Relaxed point defects in Hf2NbC2 (C2/c)

Each is one defect in a periodic cell, named by the atoms that it adds and removes. Nearby atoms may have rearranged, and its site needn't be the most stable one. Unless it was free, the lattice is the bulk crystal's, which may come from another functional.

Cu in place of one Hf atom (C24CuHf23Nb12), relaxed in r2SCAN:
60
Lattice="-3.4633 0 10.5412 -10.0622 -4.9117 5.2616 20.1245 0 -10.5232" pbc="T T T"
C 15.135 -0.812 -7.894
Hf 13.27 -0.74 -6.586
C 11.472 -4.06 -5.259
C 16.987 -0.808 -5.258
C 11.406 -0.829 -5.249
Cu 9.629 -4.364 -3.944
Hf 12.341 -2.433 -3.921
Nb 9.629 -0.56 -3.944
Nb 15.189 -0.604 -3.936
C 7.787 -4.06 -2.629
C 7.853 -0.829 -2.639
C 13.381 -0.837 -2.635
Hf 8.828 -2.481 -1.359
Nb 5.975 -4.296 -1.297
Hf 3.191 -2.476 -1.308
Hf 5.988 -0.74 -1.302
Hf 11.545 -0.732 -1.303
C 4.186 -4.097 0.003
C 4.123 -0.812 0.007
C 9.694 -0.829 0.012
C 15.204 -0.833 -0.017
Hf 2.351 -4.189 1.326
Hf 7.898 -4.173 1.327
Hf -0.433 -2.386 1.318
Hf 5.098 -2.427 1.334
Hf 10.698 -2.427 1.319
Nb 2.296 -0.579 1.308
Nb 7.898 -0.608 1.327
Nb 13.5 -0.579 1.346
C 0.492 -4.068 2.638
C 6.102 -0.829 2.641
C 6.048 -4.093 2.662
C 0.591 -0.833 2.67
Nb -6.84 -4.296 3.932
Hf -4.057 -2.476 3.944
Hf -1.297 -0.707 3.92
Nb -1.294 -4.307 3.962
Nb 4.259 -4.318 3.962
Hf 1.483 -2.495 3.986
Hf 6.968 -2.481 4.012
Hf 4.25 -0.732 3.956
C -3.092 -4.095 5.266
C 2.492 -4.084 5.285
C 2.415 -0.837 5.288
Hf -4.95 -4.183 6.582
Hf 0.62 -4.183 6.595
Hf -2.165 -2.433 6.588
Hf 3.454 -2.433 6.574
Nb 0.606 -0.604 6.589
C -6.821 -4.084 7.891
C -1.237 -4.095 7.911
C -1.191 -0.808 7.912
Nb -8.588 -4.318 9.214
Nb -3.035 -4.307 9.215
Hf -5.812 -2.495 9.191
Hf -3.032 -0.707 9.257
C -10.377 -4.093 10.515
C -4.822 -4.068 10.539
Hf -6.68 -4.189 11.851
C -8.515 -4.097 13.174

Cu in place of one Nb atom (C24CuHf24Nb11), relaxed in r2SCAN:
60
Lattice="-3.4633 0 10.5412 -10.0622 -4.9117 5.2616 20.1245 0 -10.5232" pbc="T T T"
C 15.119 -0.818 -7.892
Hf 13.282 -0.761 -6.58
C 11.397 -0.855 -5.24
C 16.976 -0.823 -5.246
Hf 9.629 -4.214 -3.944
Hf 12.371 -2.442 -3.928
Cu 9.629 -0.566 -3.944
Nb 15.176 -0.601 -3.927
C 7.79 -4.086 -2.627
C 7.862 -0.855 -2.648
C 13.367 -0.816 -2.63
Nb 5.977 -4.308 -1.299
Hf 3.191 -2.493 -1.307
Hf 8.788 -2.484 -1.328
Hf 5.976 -0.761 -1.308
Hf 11.539 -0.698 -1.303
C 4.173 -4.104 0.01
C 4.14 -0.818 0.004
C 9.695 -0.817 -0.008
C 15.243 -0.829 0.024
Hf 2.301 -4.199 1.317
Hf 7.898 -4.17 1.327
Hf -0.433 -2.48 1.318
Hf 5.095 -2.43 1.337
Hf 10.701 -2.43 1.317
Nb 2.353 -0.6 1.316
Nb 7.898 -0.603 1.327
Nb 13.443 -0.6 1.337
C 6.045 -4.091 2.645
C 0.552 -0.829 2.629
C 0.515 -4.05 2.708
C 6.1 -0.817 2.661
Nb -6.843 -4.308 3.934
Nb -1.287 -4.329 3.905
Hf -4.057 -2.493 3.942
Nb 4.265 -4.274 3.977
Hf 7.007 -2.484 3.981
Hf 1.529 -2.443 3.962
Hf -1.299 -0.731 3.955
Hf 4.256 -0.698 3.956
C -8.656 -4.086 5.262
C -3.082 -4.104 5.258
C 2.457 -4.077 5.276
C 2.428 -0.816 5.283
Hf -4.936 -4.176 6.576
Hf 0.607 -4.176 6.6
Hf -2.165 -2.437 6.588
Hf 3.425 -2.442 6.582
Nb 0.619 -0.601 6.58
C -6.786 -4.077 7.9
C -1.247 -4.104 7.919
C -1.181 -0.823 7.899
Nb -8.594 -4.274 9.2
Hf -5.858 -2.443 9.215
Hf -3.03 -0.731 9.222
Nb -3.042 -4.329 9.271
C -10.374 -4.091 10.531
C -4.844 -4.05 10.468
Hf -6.63 -4.199 11.859
C -8.502 -4.104 13.166

Cu in place of one C atom (C23CuHf24Nb12), relaxed in r2SCAN:
60
Lattice="-3.4633 0 10.5412 -10.0622 -4.9117 5.2616 20.1245 0 -10.5232" pbc="T T T"
C 15.15 -0.81 -7.918
Hf 13.37 -0.732 -6.648
Cu 11.376 -0.845 -5.209
Hf 9.652 -4.14 -3.953
Nb 15.182 -0.617 -3.952
Hf 12.532 -2.531 -3.846
Nb 9.496 -0.581 -3.833
C 7.792 -4.083 -2.631
C 7.793 -0.795 -2.595
C 13.418 -0.837 -2.607
Nb 6.009 -4.298 -1.313
Hf 3.225 -2.485 -1.327
Hf 8.744 -2.473 -1.288
Hf 5.972 -0.721 -1.302
Hf 11.536 -0.73 -1.327
C 4.205 -4.098 -0.005
C 4.136 -0.818 0.007
C 9.696 -0.824 0.012
C 15.257 -0.801 0.027
Hf 7.905 -4.196 1.312
Hf -0.444 -2.427 1.326
Hf 5.159 -2.429 1.291
Hf 10.687 -2.436 1.306
Nb 2.343 -0.641 1.319
Nb 7.902 -0.612 1.339
Nb 13.467 -0.592 1.324
Hf 2.441 -4.007 1.438
C 6.055 -4.121 2.615
C 0.555 -0.805 2.638
C 6.1 -0.831 2.623
C 0.483 -4.071 2.655
Hf 7.021 -2.582 3.84
Nb 4.261 -4.31 3.946
Hf -4.062 -2.477 3.945
Hf -1.295 -0.723 3.941
Nb -6.858 -4.295 3.95
Nb -1.306 -4.283 3.991
Hf 1.446 -2.47 3.995
Hf 4.29 -0.754 3.981
C -8.633 -4.093 5.261
C -3.102 -4.087 5.263
C 2.476 -4.083 5.274
C -3.14 -0.831 5.264
C 2.406 -0.828 5.281
Hf -4.927 -4.192 6.594
Hf 0.616 -4.177 6.57
Hf -2.135 -2.432 6.558
Hf 3.356 -2.426 6.619
Nb 0.612 -0.61 6.597
C -6.773 -4.13 7.93
C -1.223 -4.092 7.907
C -1.17 -0.822 7.898
Nb -3.111 -4.144 9.082
Nb -8.572 -4.311 9.23
Hf -3.019 -0.77 9.227
Hf -5.821 -2.476 9.261
C -10.371 -4.09 10.528
C -4.828 -4.089 10.556
Hf -6.705 -4.163 11.855
C -8.531 -4.087 13.183

W in place of one Hf atom (C24Hf23Nb12W), relaxed in r2SCAN:
60
Lattice="-3.4633 0 10.5412 -10.0622 -4.9117 5.2616 20.1245 0 -10.5232" pbc="T T T"
C 15.14 -0.814 -7.902
Hf 13.283 -0.739 -6.575
C 11.423 -0.831 -5.259
C 16.994 -0.807 -5.252
C 11.413 -4.091 -5.218
W 9.633 -4.346 -3.942
Hf 12.315 -2.433 -3.882
Nb 9.633 -0.607 -3.943
Nb 15.186 -0.597 -3.949
C 7.855 -4.091 -2.668
C 7.845 -0.831 -2.626
C 13.398 -0.824 -2.629
Hf 8.863 -2.482 -1.375
Nb 6.029 -4.294 -1.336
Hf 3.195 -2.476 -1.306
Hf 5.984 -0.739 -1.31
Hf 11.558 -0.7 -1.301
C 4.21 -4.089 -0.013
C 4.127 -0.814 0.017
C 9.699 -0.818 0.013
C 15.267 -0.814 0.042
Hf 2.351 -4.185 1.316
Hf 7.901 -4.16 1.328
Hf -0.429 -2.449 1.319
Hf 5.098 -2.426 1.341
Hf 10.706 -2.426 1.316
Nb 2.33 -0.599 1.33
Nb 7.901 -0.607 1.328
Nb 13.473 -0.599 1.326
C 0.497 -4.083 2.637
C 6.053 -4.089 2.648
C 0.536 -0.815 2.615
C 6.104 -0.818 2.644
C -5.067 -4.089 2.651
Hf -4.053 -2.476 3.945
Hf 1.491 -2.459 3.933
Nb -6.886 -4.295 3.975
Nb -1.293 -4.307 3.956
Nb 4.262 -4.287 3.951
Hf 6.941 -2.482 4.032
Hf -1.285 -0.726 3.954
Hf 4.246 -0.7 3.957
C -3.087 -4.094 5.268
C 2.478 -4.075 5.281
C 2.407 -0.825 5.286
Hf 3.489 -2.433 6.538
Hf -4.946 -4.168 6.584
Hf 0.625 -4.168 6.595
Hf -2.161 -2.426 6.59
Nb 0.617 -0.597 6.605
C -6.799 -4.075 7.898
C -1.234 -4.095 7.911
C -1.19 -0.807 7.908
Nb -8.582 -4.286 9.229
Nb -3.028 -4.307 9.223
Hf -5.812 -2.459 9.247
Hf -3.036 -0.725 9.226
C -10.374 -4.089 10.532
C -4.818 -4.083 10.543
Hf -6.671 -4.185 11.864

W in place of one Nb atom (C24Hf24Nb11W), relaxed in r2SCAN:
60
Lattice="-3.4633 0 10.5412 -10.0622 -4.9117 5.2616 20.1245 0 -10.5232" pbc="T T T"
C 15.114 -0.822 -7.887
Hf 13.252 -0.738 -6.561
C 16.976 -0.82 -5.252
C 11.385 -0.822 -5.227
Hf 9.629 -4.179 -3.944
Hf 12.369 -2.434 -3.915
Nb 15.181 -0.606 -3.934
W 9.629 -0.532 -3.944
C 7.874 -0.822 -2.661
C 7.777 -4.081 -2.622
C 13.387 -0.828 -2.628
Nb 5.982 -4.309 -1.311
Hf 3.204 -2.481 -1.311
Hf 8.799 -2.478 -1.334
Hf 6.007 -0.738 -1.327
Hf 11.542 -0.735 -1.304
C 4.189 -4.094 0.006
C 4.144 -0.822 -0.001
C 9.689 -0.821 0.012
C 15.243 -0.82 0.022
Hf 2.341 -4.185 1.322
Hf 7.898 -4.178 1.327
Hf -0.433 -2.421 1.318
Hf 5.114 -2.433 1.327
Hf 10.681 -2.433 1.326
Nb 2.346 -0.606 1.318
Nb 7.898 -0.606 1.327
Nb 13.449 -0.606 1.336
C 0.487 -4.092 2.626
C 6.046 -4.09 2.647
C 0.553 -0.82 2.631
C 6.106 -0.821 2.642
Nb -6.847 -4.309 3.946
Nb -1.293 -4.308 3.948
Hf -4.07 -2.481 3.947
Hf 1.478 -2.487 3.945
Nb 4.253 -4.313 3.964
Hf 6.996 -2.478 3.987
Hf -1.3 -0.729 3.951
Hf 4.254 -0.735 3.957
C -8.643 -4.081 5.258
C -3.086 -4.094 5.261
C 2.46 -4.091 5.274
C 2.408 -0.828 5.281
Hf -4.941 -4.182 6.579
Hf 0.612 -4.182 6.598
Hf -2.165 -2.433 6.588
Hf 3.426 -2.434 6.568
Nb 0.614 -0.606 6.587
C -6.789 -4.091 7.903
C -1.244 -4.094 7.915
C -1.18 -0.82 7.905
Nb -8.583 -4.313 9.213
Nb -3.036 -4.308 9.229
Hf -5.807 -2.487 9.232
Hf -3.029 -0.729 9.225
C -10.375 -4.09 10.529
C -4.816 -4.092 10.551
Hf -6.67 -4.185 11.854
C -8.518 -4.094 13.17

W in place of one C atom (C23Hf24Nb12W), relaxed in r2SCAN:
60
Lattice="-3.4633 0 10.5412 -10.0622 -4.9117 5.2616 20.1245 0 -10.5232" pbc="T T T"
Hf 13.334 -0.713 -6.642
C 11.498 -3.897 -5.273
W 11.261 -1.358 -5.171
Hf 9.669 -4.056 -3.968
Nb 15.165 -0.669 -3.968
Nb 9.496 -0.487 -3.795
Hf 12.718 -2.589 -3.683
C 7.801 -4.05 -2.637
C 7.767 -0.779 -2.569
C 13.441 -0.816 -2.544
Nb 5.995 -4.3 -1.321
Hf 3.191 -2.46 -1.325
Hf 8.724 -2.45 -1.275
Hf 5.953 -0.703 -1.302
Hf 11.549 -0.712 -1.292
C 4.195 -4.098 -0.027
C 4.118 -0.81 -0.001
C 9.699 -0.805 0.013
C 15.282 -0.764 0.033
Hf 2.35 -4.187 1.348
Hf 7.895 -4.244 1.251
Hf -0.414 -2.357 1.333
Hf 5.063 -2.444 1.251
Hf 10.656 -2.423 1.32
Nb 2.335 -0.601 1.316
Nb 7.9 -0.589 1.307
Nb 13.477 -0.562 1.331
C 6.004 -4.183 2.527
C 0.573 -0.774 2.639
C 6.078 -0.846 2.566
C 11.68 -0.802 2.614
C 0.484 -4.022 2.698
Hf 7.059 -2.63 3.48
Hf -4.062 -2.472 3.931
Hf -1.287 -0.702 3.922
Nb -6.865 -4.261 3.953
Nb -1.313 -4.255 4.01
Nb 4.276 -4.286 3.956
Hf 1.499 -2.45 3.973
Hf 4.316 -0.788 4.014
C -3.152 -0.85 5.235
C -3.117 -4.071 5.272
C 2.477 -4.068 5.273
C 2.416 -0.814 5.296
Hf -4.914 -4.212 6.604
Hf 0.613 -4.158 6.575
Hf -2.168 -2.43 6.586
Nb 0.609 -0.595 6.595
Hf 3.332 -2.402 6.652
C -1.237 -4.076 7.892
C -1.175 -0.825 7.885
C -6.693 -4.187 8.021
Nb -8.553 -4.298 9.246
Nb -3.042 -4.305 9.208
Hf -3.001 -0.718 9.241
Hf -5.733 -2.462 9.293
C -10.367 -4.083 10.52
C -4.836 -4.055 10.587
Hf -6.715 -4.139 11.866
C -8.549 -4.071 13.18

Sr in place of one Hf atom (C24Hf23Nb12Sr), relaxed in r2SCAN:
60
Lattice="-3.4633 0 10.5412 -10.0622 -4.9117 5.2616 20.1245 0 -10.5232" pbc="T T T"
C 15.104 -0.837 -7.89
Hf 13.263 -0.72 -6.579
C 11.41 -0.842 -5.241
Hf 12.545 -2.423 -4.009
Sr 9.629 -3.744 -3.944
Nb 15.189 -0.617 -3.923
Nb 9.629 -0.514 -3.944
C 7.849 -0.842 -2.647
C 13.381 -0.826 -2.623
C 7.639 -4.093 -2.542
Nb 5.934 -4.33 -1.273
Hf 3.235 -2.49 -1.327
Hf 11.514 -0.782 -1.323
Hf 5.995 -0.72 -1.309
Hf 8.646 -2.467 -1.198
C 4.172 -4.096 0.03
C 4.154 -0.837 0.002
C 9.681 -0.833 0.016
C 15.184 -0.844 -0.027
Hf 2.347 -4.174 1.333
Hf 7.898 -4.222 1.327
Hf -0.433 -2.366 1.318
Hf 5.158 -2.447 1.302
Nb 2.35 -0.607 1.299
Nb 7.898 -0.607 1.327
Hf 10.638 -2.447 1.351
Nb 13.445 -0.607 1.354
C 0.491 -4.069 2.649
C 6.114 -0.833 2.637
C 6.056 -4.098 2.665
C 0.612 -0.844 2.681
Nb -6.799 -4.33 3.909
Hf 7.149 -2.467 3.851
Hf -1.319 -0.73 3.934
Nb -1.307 -4.3 3.957
Nb 4.245 -4.339 3.961
Hf -4.101 -2.49 3.962
Hf 1.46 -2.509 3.995
Hf 4.281 -0.782 3.976
C -8.505 -4.093 5.177
C -3.093 -4.087 5.266
C 2.462 -4.112 5.279
C -3.161 -0.843 5.275
C 2.414 -0.826 5.276
Hf -4.923 -4.209 6.594
Hf 0.594 -4.209 6.582
Hf -2.165 -2.45 6.588
Nb 0.606 -0.617 6.576
Hf 3.25 -2.423 6.663
C -6.791 -4.112 7.898
C -1.236 -4.087 7.911
C -1.168 -0.843 7.901
Nb -8.574 -4.339 9.215
Nb -3.022 -4.3 9.219
Hf -5.789 -2.509 9.181
Hf -3.011 -0.73 9.243
C -10.385 -4.098 10.512
C -4.82 -4.069 10.527
Hf -6.676 -4.174 11.843
C -8.501 -4.096 13.147

Sr in place of one Nb atom (C24Hf24Nb11Sr), relaxed in r2SCAN:
60
Lattice="-3.4633 0 10.5412 -10.0622 -4.9117 5.2616 20.1245 0 -10.5232" pbc="T T T"
Hf 13.347 -0.708 -6.619
C 11.57 -0.804 -5.37
C 16.98 -0.824 -5.245
Hf 12.561 -2.44 -4.023
Hf 9.633 -4.288 -3.942
Sr 9.633 -1.111 -3.942
Nb 15.197 -0.583 -3.928
C 7.796 -4.079 -2.642
C 13.395 -0.793 -2.625
C 7.697 -0.803 -2.516
Nb 5.999 -4.295 -1.303
Hf 3.237 -2.47 -1.331
Hf 5.92 -0.709 -1.266
Hf 11.555 -0.682 -1.293
Hf 8.639 -2.486 -1.203
C 4.216 -4.072 -0.001
C 4.117 -0.814 0.038
C 9.689 -0.81 -0.001
Hf 2.347 -4.17 1.309
Hf 7.901 -4.187 1.328
Hf -0.428 -2.516 1.319
Hf 5.151 -2.417 1.315
Hf 10.653 -2.417 1.341
Nb 2.353 -0.597 1.324
Nb 7.901 -0.582 1.328
Nb 13.451 -0.597 1.333
C 6.063 -4.079 2.646
C 0.551 -0.838 2.639
C 11.687 -0.813 2.617
C 0.534 -4.047 2.724
C 6.115 -0.811 2.658
Nb -6.857 -4.295 3.942
Nb -1.325 -4.305 3.94
Hf 7.165 -2.486 3.859
Hf 4.248 -0.682 3.949
Nb 4.284 -4.256 3.976
Hf -4.095 -2.47 3.969
Hf 1.5 -2.434 3.981
Hf -1.304 -0.736 3.961
C -8.654 -4.08 5.28
C -3.097 -4.07 5.281
C 2.468 -4.073 5.276
C 2.409 -0.791 5.282
Hf -4.927 -4.172 6.599
Hf 0.606 -4.172 6.58
Hf -2.16 -2.418 6.59
Nb 0.607 -0.584 6.584
Hf 3.243 -2.439 6.68
C -6.789 -4.073 7.904
C -1.224 -4.07 7.899
C -1.176 -0.823 7.902
Nb -8.605 -4.256 9.203
Nb -2.997 -4.306 9.238
Hf -5.821 -2.435 9.199
Hf -3.017 -0.736 9.218
C -10.383 -4.079 10.534
C -4.855 -4.048 10.455
C -4.872 -0.837 10.54
Hf -6.667 -4.169 11.871
C -8.537 -4.072 13.18

Sr in place of one C atom (C23Hf24Nb12Sr), relaxed in r2SCAN:
60
Lattice="-3.4633 0 10.5412 -10.0622 -4.9117 5.2616 20.1245 0 -10.5232" pbc="T T T"
C 15.188 -0.849 -7.922
Hf 13.517 -0.883 -6.644
Sr 11.192 -0.092 -5.582
Hf 9.645 -4.171 -3.93
Hf 12.435 -2.497 -3.856
Nb 15.23 -0.713 -3.893
Nb 9.444 -0.746 -3.752
C 7.785 -4.101 -2.608
C 7.782 -0.851 -2.573
C 13.401 -0.847 -2.595
Nb 6.026 -4.32 -1.276
Hf 3.265 -2.525 -1.332
Hf 5.986 -0.744 -1.295
Hf 11.513 -0.743 -1.317
Hf 8.729 -2.511 -1.246
C 4.158 -4.162 0.028
C 9.694 -0.863 0.044
C 4.127 -0.847 0
C 15.256 -0.798 0.057
Hf 7.921 -4.212 1.319
Hf 5.226 -2.452 1.272
Hf 10.745 -2.473 1.278
Nb 2.352 -0.635 1.334
Nb 13.474 -0.61 1.339
Hf -0.48 -2.473 1.352
Nb 7.909 -0.621 1.385
Hf 2.628 -3.853 1.676
C -5.044 -4.113 2.639
C 0.53 -4.13 2.578
C 6.072 -4.119 2.637
C 0.554 -0.834 2.639
C 6.134 -0.789 2.664
Nb -6.85 -4.324 3.945
Hf 7.029 -2.635 3.88
Hf -3.974 -2.51 3.901
Hf -1.276 -0.737 3.944
Nb -1.294 -4.319 3.999
Nb 4.254 -4.297 3.975
Hf 4.291 -0.761 3.964
Hf 1.382 -2.493 4.053
C -3.071 -4.117 5.243
C -8.62 -4.11 5.283
C 2.458 -4.099 5.303
C -3.115 -0.858 5.268
C 2.417 -0.855 5.283
Hf -4.948 -4.17 6.528
Hf -2.04 -2.42 6.489
Hf 0.624 -4.218 6.589
Nb 0.633 -0.642 6.603
Hf 3.31 -2.46 6.656
C -6.816 -4.117 7.902
C -1.138 -0.823 7.912
C -1.259 -4.13 7.969
Nb -3.451 -3.543 8.666
Nb -8.571 -4.337 9.245
Hf -3.035 -0.76 9.228
Hf -5.952 -2.452 9.312
C -10.36 -4.113 10.537
C -4.783 -4.122 10.513
Hf -6.682 -4.211 11.854

Sn in place of one Hf atom (C24Hf23Nb12Sn), relaxed in r2SCAN:
60
Lattice="-3.4633 0 10.5412 -10.0622 -4.9117 5.2616 20.1245 0 -10.5232" pbc="T T T"
C 15.126 -0.829 -7.892
Hf 13.274 -0.728 -6.58
C 11.424 -0.829 -5.249
C 16.98 -0.828 -5.25
Hf 12.446 -2.429 -3.954
Sn 9.633 -3.83 -3.943
Nb 9.633 -0.586 -3.942
Nb 15.195 -0.607 -3.926
C 7.734 -4.084 -2.593
C 7.843 -0.829 -2.636
C 13.392 -0.83 -2.624
Nb 5.969 -4.313 -1.291
Hf 3.217 -2.483 -1.314
Hf 8.75 -2.474 -1.288
Hf 5.993 -0.728 -1.305
Hf 11.553 -0.726 -1.292
C 4.192 -4.094 0.014
C 4.141 -0.829 0.007
C 9.695 -0.831 0.015
C 15.223 -0.849 -0.004
Hf 2.35 -4.189 1.329
Hf 7.902 -4.194 1.328
Hf -0.429 -2.399 1.319
Hf 5.124 -2.435 1.329
Hf 10.68 -2.434 1.327
Nb 2.334 -0.605 1.306
Nb 7.902 -0.608 1.328
Nb 13.47 -0.604 1.351
C 0.501 -4.085 2.645
C 6.108 -0.831 2.642
C 6.059 -4.096 2.661
C 0.58 -0.85 2.66
Nb -6.827 -4.313 3.93
Hf 7.053 -2.474 3.944
Hf -1.307 -0.724 3.928
Hf 4.25 -0.725 3.948
Nb -1.294 -4.311 3.955
Nb 4.281 -4.331 3.987
Hf -4.075 -2.483 3.953
Hf 1.483 -2.496 3.981
C -8.591 -4.084 5.232
C -3.087 -4.093 5.266
C 2.473 -4.089 5.276
C 2.412 -0.83 5.28
Hf -4.934 -4.194 6.586
Hf 0.613 -4.193 6.594
Hf -2.16 -2.44 6.59
Hf 3.358 -2.429 6.61
Nb 0.609 -0.607 6.582
C -6.794 -4.089 7.903
C -1.234 -4.093 7.914
C -1.176 -0.828 7.906
Nb -8.602 -4.331 9.192
Nb -3.027 -4.311 9.225
Hf -5.803 -2.496 9.199
Hf -3.014 -0.724 9.251
C -10.38 -4.096 10.518
C -4.822 -4.085 10.534
Hf -6.671 -4.189 11.851
C -8.513 -4.094 13.165

Sn in place of one Nb atom (C24Hf24Nb11Sn), relaxed in r2SCAN:
60
Lattice="-3.4633 0 10.5412 -10.0622 -4.9117 5.2616 20.1245 0 -10.5232" pbc="T T T"
C 15.133 -0.812 -7.911
Hf 13.316 -0.726 -6.597
C 11.467 -4.081 -5.255
C 11.499 -0.812 -5.323
C 16.979 -0.822 -5.249
Hf 12.434 -2.439 -3.957
Hf 9.629 -4.217 -3.944
Sn 9.629 -0.977 -3.944
Nb 15.184 -0.594 -3.936
C 7.792 -4.081 -2.633
C 7.76 -0.812 -2.565
C 13.385 -0.815 -2.628
Nb 5.996 -4.299 -1.305
Hf 3.212 -2.473 -1.318
Hf 8.732 -2.485 -1.279
Hf 5.943 -0.726 -1.291
Hf 11.525 -0.692 -1.319
C 4.195 -4.079 -0.001
C 4.126 -0.812 0.023
C 9.69 -0.814 0.003
C 15.243 -0.831 0.015
Hf 2.331 -4.181 1.306
Hf 7.898 -4.176 1.327
Hf -0.433 -2.478 1.318
Hf 5.115 -2.425 1.33
Hf 10.681 -2.425 1.323
Nb 2.343 -0.595 1.321
Nb 7.898 -0.592 1.327
Nb 13.452 -0.595 1.332
C 6.048 -4.084 2.644
C 0.552 -0.831 2.638
C 0.509 -4.069 2.68
C 6.106 -0.814 2.651
Nb -6.862 -4.299 3.941
Nb -1.322 -4.31 3.941
Hf 7.064 -2.485 3.933
Nb 4.252 -4.293 3.955
Hf -4.078 -2.473 3.953
Hf 1.508 -2.451 3.965
Hf -1.297 -0.727 3.953
Hf 4.271 -0.692 3.972
C -3.097 -4.083 5.269
C 2.46 -4.077 5.267
C 2.41 -0.815 5.281
Hf -4.939 -4.175 6.591
Hf 0.61 -4.175 6.586
Hf -2.165 -2.422 6.588
Hf 3.361 -2.439 6.61
Nb 0.611 -0.594 6.589
C -6.789 -4.077 7.91
C -1.233 -4.083 7.908
C -1.183 -0.822 7.902
Nb -8.581 -4.293 9.221
Nb -3.008 -4.31 9.236
Hf -5.837 -2.451 9.212
Hf -3.032 -0.727 9.224
C -10.377 -4.084 10.532
C -4.838 -4.069 10.496
Hf -6.66 -4.181 11.87
C -8.525 -4.079 13.177

Sn in place of one C atom (C23Hf24Nb12Sn), relaxed in r2SCAN:
60
Lattice="-3.4633 0 10.5412 -10.0622 -4.9117 5.2616 20.1245 0 -10.5232" pbc="T T T"
Hf 13.447 -0.682 -6.724
Sn 11.4 -0.92 -5.182
Hf 9.66 -4.127 -3.959
Nb 15.178 -0.648 -3.972
Hf 12.62 -2.624 -3.759
Nb 9.394 -0.515 -3.767
C 7.796 -4.073 -2.639
C 7.732 -0.8 -2.558
C 13.42 -0.83 -2.596
Nb 6.027 -4.294 -1.325
Hf 3.227 -2.483 -1.336
Hf 8.711 -2.465 -1.274
Hf 5.95 -0.71 -1.294
Hf 11.526 -0.728 -1.322
C 4.213 -4.098 -0.011
C 4.12 -0.832 0.004
C 9.686 -0.819 0.008
C 15.267 -0.792 0.024
Hf 7.903 -4.224 1.288
Hf -0.448 -2.408 1.331
Hf 5.183 -2.438 1.252
Hf 10.672 -2.432 1.301
Nb 2.343 -0.664 1.336
Nb 7.9 -0.614 1.32
Nb 13.477 -0.581 1.307
Hf 2.483 -3.942 1.512
C 6.037 -4.17 2.577
C 0.544 -0.796 2.637
C 6.094 -0.842 2.617
C 11.728 -0.814 2.577
C 0.473 -4.05 2.671
Hf 6.984 -2.649 3.717
Nb 4.272 -4.306 3.946
Hf -4.071 -2.474 3.941
Hf -1.294 -0.719 3.933
Nb -6.867 -4.319 3.954
Nb -1.331 -4.256 4.01
Hf 1.423 -2.462 4.02
Hf 4.276 -0.788 3.997
C -3.144 -0.841 5.243
C -8.629 -4.139 5.253
C -3.117 -4.083 5.263
C 2.48 -4.074 5.269
C 2.401 -0.822 5.296
Hf 0.62 -4.164 6.546
Hf -2.138 -2.435 6.545
Hf -4.926 -4.209 6.592
Hf 3.332 -2.416 6.637
Nb 0.603 -0.61 6.594
C -1.225 -4.082 7.885
C -1.172 -0.834 7.894
C -6.745 -4.184 7.98
Nb -3.158 -4.121 9.039
Nb -8.578 -4.315 9.239
Hf -3.023 -0.783 9.214
Hf -5.82 -2.476 9.275
C -10.378 -4.082 10.52
C -4.859 -4.076 10.565
Hf -6.743 -4.14 11.861
C -8.554 -4.079 13.181

Ru in place of one Hf atom (C24Hf23Nb12Ru), relaxed in r2SCAN:
60
Lattice="-3.4633 0 10.5412 -10.0622 -4.9117 5.2616 20.1245 0 -10.5232" pbc="T T T"
C 15.146 -0.816 -7.901
Hf 13.286 -0.736 -6.579
C 11.417 -0.837 -5.254
C 16.998 -0.808 -5.257
C 11.428 -4.084 -5.221
Nb 15.191 -0.596 -3.95
Ru 9.633 -4.381 -3.942
Hf 12.318 -2.427 -3.888
Nb 9.633 -0.592 -3.943
C 7.839 -4.084 -2.664
C 7.85 -0.837 -2.631
C 13.395 -0.827 -2.631
Hf 8.858 -2.474 -1.366
Nb 6.026 -4.295 -1.328
Hf 3.199 -2.475 -1.309
Hf 5.981 -0.736 -1.306
Hf 11.556 -0.706 -1.302
C 4.208 -4.09 -0.012
C 4.121 -0.816 0.016
C 9.7 -0.819 0.013
C 15.222 -0.839 -0.001
Hf 2.356 -4.185 1.32
Hf 7.902 -4.164 1.328
Hf -0.429 -2.412 1.319
Hf 5.104 -2.424 1.338
Hf 10.699 -2.424 1.319
Nb 2.306 -0.588 1.329
Nb 7.902 -0.606 1.328
Nb 13.498 -0.588 1.327
C 0.495 -4.077 2.633
C 6.103 -0.819 2.643
C -5.066 -4.09 2.651
C 6.058 -4.09 2.655
C 0.582 -0.839 2.658
Hf -4.057 -2.475 3.948
Hf -1.278 -0.716 3.936
Nb -6.884 -4.295 3.966
Nb -1.296 -4.307 3.958
Nb 4.264 -4.283 3.951
Hf 1.485 -2.469 3.958
Hf 6.946 -2.474 4.023
Hf 4.248 -0.706 3.958
C -3.088 -4.093 5.269
C 2.489 -4.075 5.287
C 2.409 -0.828 5.288
Hf 3.486 -2.427 6.545
Hf -4.948 -4.176 6.584
Hf 0.627 -4.177 6.596
Hf -2.16 -2.428 6.59
Nb 0.613 -0.596 6.607
C -6.81 -4.075 7.893
C -1.233 -4.093 7.911
C -1.195 -0.808 7.913
Nb -8.584 -4.283 9.229
Nb -3.025 -4.307 9.222
Hf -5.805 -2.469 9.222
Hf -3.043 -0.716 9.244
C -10.378 -4.09 10.524
C -4.816 -4.077 10.546
Hf -6.677 -4.185 11.86
